Relaxed point defects in La10Bi8O27 (P1)

Each is one defect in a periodic cell, named by the atoms that it adds and removes. Nearby atoms may have rearranged, and its site needn't be the most stable one. Unless it was free, the lattice is the bulk crystal's, which may come from another functional.

O in place of one Bi atom (Bi15La20O55, charge +1), loosely relaxed in r2SCAN:
90
Lattice="-6.1621 10.194 0.0007 -6.1591 3.0633 9.7539 10.2823 10.1937 -0.0008" pbc="T T T"
La -2.126 10.233 0.05
O -2.082 7.938 0.627
O 6.205 8.044 0.553
O 1.914 7.825 0.729
O 4.137 18.124 0.706
O -0.08 4.163 0.812
O 4.156 11.309 0.784
O 8.164 11.345 0.751
O -2.035 14.326 0.787
O 6.113 14.416 0.751
O 2.051 14.573 0.753
O -0.086 11.32 0.934
O -4.124 11.391 0.896
O 2.036 10.384 2.447
O -1.801 16.746 2.375
O -0.304 6.489 2.502
O -4.082 6.592 2.462
O -6.198 10.422 2.451
O 6.171 10.455 2.454
O 1.976 16.851 2.51
O -2.098 10.438 2.574
O 2.039 5.08 2.782
Bi -2.113 14.754 2.797
Bi 2.028 14.818 2.784
Bi 6.125 14.755 2.776
Bi 0.05 4.5 2.852
Bi 4.099 11.145 2.938
Bi 8.2 11.185 2.945
La 2.075 7.845 2.981
La -2.116 8.025 3.036
Bi 0.023 11.067 3.038
La 4.095 18.16 3.026
La 0.016 18.294 2.967
Bi -4.166 11.172 3.05
O 4.075 14.798 3.227
O 4.08 9.143 3.722
O 0.04 9.075 3.826
O -4.197 9.205 3.885
O 2.075 19.43 3.869
O -2.164 7.395 5.333
O -6.145 7.39 5.449
O -0.022 17.716 5.44
O -3.869 17.586 5.478
O -7.966 12.137 5.7
O -3.365 16.263 5.833
O -4.252 12.139 5.904
O 4.185 11.414 6.036
Bi -0.017 15.69 6.168
La -1.98 19.136 6.243
Bi -2.058 5.428 6.301
La -0.028 8.49 6.297
La -4.072 8.59 6.292
Bi 4.156 15.612 6.278
La 2.069 18.79 6.267
Bi 2.048 12.052 6.444
Bi -2.02 12.029 6.538
Bi 0.005 22.254 6.499
Bi -6.155 11.871 6.61
O 2.043 16.279 6.721
O -2.204 16.468 6.704
O -1.96 9.947 6.815
O 1.844 9.996 6.783
O -4.104 6.192 6.864
O -0.22 6.266 6.895
O 0.25 20.226 6.934
O -6.156 9.866 7
O -0.044 12.734 6.995
O -0.145 15.602 8.27
O -6.186 5.228 8.425
O -8.304 15.261 8.445
O 2.287 12.289 8.498
O -2.29 12.162 8.594
O -10.321 12.339 8.574
O -6.254 12.363 8.581
O -2.061 18.896 8.571
O -8.217 8.537 8.663
O -4.045 8.58 8.656
O -0.004 8.616 8.685
O -4.132 15.356 8.799
La -6.117 16.45 9.23
La -2.235 16.535 9.245
La 2.005 16.494 9.243
La -4.102 6.334 9.323
La -4.134 20.064 9.444
La -2.017 9.769 9.481
La -0.034 13.263 9.487
La -0.001 20.02 9.51
La -6.228 9.724 9.626
La -4.128 13.288 9.742
La 4.112 13.27 9.746

O in place of one Bi atom (Bi15La20O55, charge +3), loosely relaxed in r2SCAN:
90
Lattice="-6.1621 10.194 0.0007 -6.1591 3.0633 9.7539 10.2823 10.1937 -0.0008" pbc="T T T"
O 1.988 7.86 0.65
O -2.125 7.955 0.603
O 6.128 7.961 0.573
O -4.111 11.223 0.742
O 4.194 18.064 0.702
O -0.004 4.18 0.763
O -0.025 11.332 0.813
O 4.094 11.309 0.756
O 8.203 11.31 0.765
O -2.117 14.351 0.778
O 2.048 14.378 0.793
O 6.13 14.373 0.797
O -0.197 6.576 2.389
O 4.257 6.578 2.397
O 2.033 10.334 2.37
O -6.196 10.358 2.393
O -2.053 10.444 2.437
O 6.146 10.41 2.384
O 1.918 16.799 2.413
O -3.987 6.548 2.472
Bi -0.016 4.564 2.802
Bi 6.13 14.721 2.834
Bi -2.119 14.768 2.794
Bi 2.049 14.784 2.812
Bi -4.157 11.116 2.913
Bi 0.036 11.097 2.946
Bi 4.083 11.093 2.895
Bi 8.198 11.109 2.907
La 2.028 7.863 2.993
La -2.076 8.042 2.98
La 4.11 18.097 3.017
La -0.022 18.262 2.974
O 2.018 4.975 3.128
O 4.089 15.02 3.197
O 4.059 9.149 3.809
O -4.151 9.188 3.835
O 0.01 9.152 3.828
O 2.067 19.36 3.842
O -2.08 7.364 5.349
O -6.155 7.37 5.449
O 2.029 7.429 5.439
O -0.033 17.738 5.511
O -7.529 13.63 5.849
O -4.249 12.367 6.135
La 2.098 18.722 6.245
Bi -2.031 5.428 6.343
La -4.113 8.585 6.259
La -0.014 8.583 6.263
Bi -4.138 15.606 6.253
Bi 4.135 15.56 6.258
Bi -0.047 15.679 6.258
La -2.143 18.845 6.258
Bi -6.237 11.999 6.496
Bi -2.04 12.016 6.466
O 4.635 11.873 6.609
Bi 2.071 12.073 6.591
O -4.103 6.125 6.812
O -6.212 9.911 6.84
O -2.034 9.943 6.798
O 1.932 10.008 6.799
O 2.062 16.301 6.758
O -6.202 16.383 6.834
O -2.103 16.368 6.788
O 0.073 12.657 6.88
O 0.041 20.357 6.964
O -0.182 21.817 6.978
O -6.177 5.169 8.413
O -10.241 12.072 8.382
O -4.142 15.395 8.415
O -0.02 15.474 8.376
O -2.195 12.216 8.537
O -8.23 15.394 8.45
O -8.252 8.547 8.624
O -4.142 8.574 8.599
O -6.22 12.261 8.55
O -2.089 18.797 8.61
O -0.006 8.588 8.667
O 2.188 12.182 8.661
La 2.056 16.476 9.248
La -4.15 6.326 9.293
La -6.155 16.527 9.293
La -2.087 16.528 9.268
La -6.198 9.783 9.494
La -2.064 9.818 9.478
La -0.029 13.204 9.508
La -4.139 19.999 9.501
La 0.01 19.91 9.606
La -4.121 13.205 9.653
La 4.099 13.198 9.684
La -8.179 13.254 9.691

O in place of one Bi atom (Bi15La20O55, charge +2, atomic moments summing to 0.9 μB), loosely relaxed in r2SCAN:
90
Lattice="-6.1621 10.194 0.0007 -6.1591 3.0633 9.7539 10.2823 10.1937 -0.0008" pbc="T T T"
La -2.113 10.239 0.035
O -2.093 7.931 0.612
O 6.203 8.036 0.564
O 1.942 7.847 0.724
O 4.138 18.103 0.696
O -0.058 4.161 0.817
O 4.158 11.338 0.801
O 8.153 11.333 0.757
O -2.06 14.341 0.764
O 6.13 14.408 0.76
O 2.058 14.577 0.751
O -0.072 11.349 0.92
O -4.127 11.374 0.874
O 4.331 6.564 2.37
O -6.217 10.396 2.442
O 2.039 10.376 2.439
O -0.266 6.52 2.474
O -4.075 6.591 2.455
O 6.158 10.422 2.456
O 1.963 16.838 2.537
O -2.09 10.442 2.555
Bi -2.09 14.754 2.773
Bi 2.039 14.804 2.786
Bi 6.135 14.755 2.786
Bi 0.042 4.524 2.857
O 2.052 5.058 2.901
La 2.046 7.863 2.935
Bi 8.187 11.158 2.946
La -2.111 8.033 3.033
Bi 0.019 11.078 3.024
Bi 4.096 11.127 2.96
Bi -4.175 11.162 3.032
La 4.093 18.145 3.027
La -0.004 18.269 2.972
O 4.084 14.779 3.22
O 0.044 9.088 3.83
O 4.058 9.12 3.761
O -4.194 9.198 3.866
O 2.056 19.411 3.905
O -2.164 7.443 5.34
O -6.141 7.373 5.459
O -3.932 17.476 5.495
O -0.085 17.629 5.508
O -7.977 12.33 5.797
O -3.457 16.235 5.829
O -4.273 12.134 5.872
O 4.2 11.423 6.026
Bi 0.122 15.598 6.184
Bi -2.032 5.457 6.291
La -4.091 8.615 6.286
La -0.099 8.552 6.306
Bi 4.228 15.596 6.277
La 2.069 18.739 6.274
La -1.94 19.199 6.264
Bi 2.048 12.038 6.438
Bi -2.036 12.07 6.538
Bi 0.032 22.267 6.495
Bi -6.159 11.9 6.61
O -2.347 16.351 6.613
O 2.088 16.224 6.731
O -1.988 9.983 6.823
O 1.857 9.969 6.764
O -4.079 6.212 6.871
O -0.191 6.307 6.876
O 0.275 20.227 6.905
O -6.21 9.885 6.963
O -0.04 12.754 7.002
O -0.163 15.616 8.25
O -6.169 5.226 8.422
O -8.272 15.274 8.429
O 2.287 12.258 8.493
O -2.064 18.859 8.544
O -2.293 12.192 8.595
O -10.311 12.334 8.567
O -6.211 12.34 8.596
O -8.201 8.523 8.665
O -4.081 8.604 8.654
O -0.03 8.636 8.684
O -4.097 15.391 8.763
La -6.11 16.47 9.219
La -4.098 6.337 9.325
La 2.033 16.487 9.273
La -2.204 16.55 9.299
La -4.139 20.056 9.445
La -2.043 9.791 9.49
La -0.041 13.253 9.501
La 0.019 20.021 9.521
La -6.222 9.731 9.606
La -4.12 13.324 9.738
La 4.115 13.258 9.738
